Relaxed structures: R-3 SbI3(0001) on P63/mmc MoTe2(0001)

1 cell of SbI3(0001) on 4 of MoTe2(0001), with [11-20] along [11-20]; the film is strained by −4.6% and −4.6% in the plane and +3.0% along its normal. The learned potential PET-MAD placed the film on the substrate, for up to three pairs of terminations. DFT then relaxed up to 6 Å on each side of the interface, with the rest of the substrate held and the rest of the film rigid, and the same atoms of each slab alone.

The interface (18 I, 16 Mo, 6 Sb and 32 Te atoms), relaxed in r2SCAN+rVV10:
72
Lattice="7.0916 0 0 -3.5458 6.1415 0 0 0 60.48" pbc="T T F"
Te 1.768 1.024 7.153
Te 5.314 1.024 7.153
Te -0.005 4.094 7.153
Te 3.541 4.094 7.153
Mo -0.007 2.048 8.943
Mo 3.539 2.048 8.943
Mo -1.78 5.119 8.943
Mo 1.766 5.119 8.943
Te 1.767 1.024 10.737
Te 5.313 1.024 10.737
Te -0.006 4.094 10.737
Te 3.54 4.094 10.737
Te 0 2.047 14.214
Te 3.546 2.047 14.214
Te -1.773 5.118 14.214
Te 1.773 5.118 14.214
Mo 1.773 1.024 16.01
Mo 5.319 1.024 16.01
Mo 0 4.094 16.01
Mo 3.546 4.094 16.01
Te 0 2.047 17.805
Te 3.546 2.047 17.805
Te -1.773 5.118 17.805
Te 1.773 5.118 17.805
Te 1.773 1.024 21.334
Te 5.319 1.024 21.334
Te 0 4.094 21.334
Te 3.546 4.094 21.334
Mo 0 2.047 23.13
Mo 3.546 2.047 23.13
Mo -1.773 5.118 23.13
Mo 1.773 5.118 23.13
Te 1.773 1.024 24.925
Te 5.319 1.024 24.925
Te 0 4.094 24.925
Te 3.546 4.094 24.925
Te 0.011 2.043 28.387
Te 3.564 2.042 28.388
Te -1.764 5.121 28.388
Te 1.778 5.108 28.388
Mo 1.786 1.029 30.182
Mo 5.338 1.013 30.181
Mo 0.001 4.087 30.182
Mo 3.557 4.091 30.177
Te 0.012 2.042 31.982
Te 3.573 2.045 31.965
Te -1.771 5.127 31.967
Te 1.776 5.099 31.966
I 2.408 2.033 35.639
I -1.138 4.041 35.635
I 2.439 6.102 35.639
Sb 0.053 2.01 37.448
Sb 0.052 6.106 37.529
I 4.747 2.041 39.322
I 1.277 4.072 39.324
I -2.322 6.061 39.322
I 2.432 1.986 42.731
I -1.115 4.089 42.728
I 2.385 6.101 42.727
Sb 3.599 4.059 44.533
Sb 0.05 2.011 44.604
I 4.764 1.982 46.408
I 1.217 4.084 46.406
I -2.281 6.109 46.409
I 5.986 0.001 49.766
I 2.371 2.006 49.77
I -1.104 4.024 49.771
Sb 3.6 4.061 51.615
Sb 0.056 6.105 51.573
I 1.212 0.007 53.415
I 4.826 2.011 53.416
I 1.213 4.017 53.42

The strained slab of R-3 SbI3(0001) alone (18 I and 6 Sb atoms), relaxed in r2SCAN+rVV10:
24
Lattice="7.0916 0 0 -3.5458 6.1415 0 0 0 30.72" pbc="T T F"
I 2.445 2.047 6.507
I -1.167 4.054 6.506
I 2.447 6.057 6.511
Sb 0.061 2.007 8.318
Sb 0.058 6.103 8.35
I 4.758 2.046 10.158
I 1.282 4.062 10.163
I -2.328 6.065 10.164
I 2.432 1.986 13.525
I -1.115 4.089 13.522
I 2.385 6.102 13.521
Sb 3.599 4.059 15.327
Sb 0.05 2.011 15.398
I 4.764 1.982 17.202
I 1.216 4.084 17.2
I -2.282 6.109 17.203
I 5.985 0.001 20.56
I 2.371 2.006 20.564
I -1.104 4.025 20.564
Sb 3.599 4.061 22.409
Sb 0.056 6.106 22.366
I 1.212 0.007 24.209
I 4.826 2.011 24.21
I 1.212 4.018 24.213
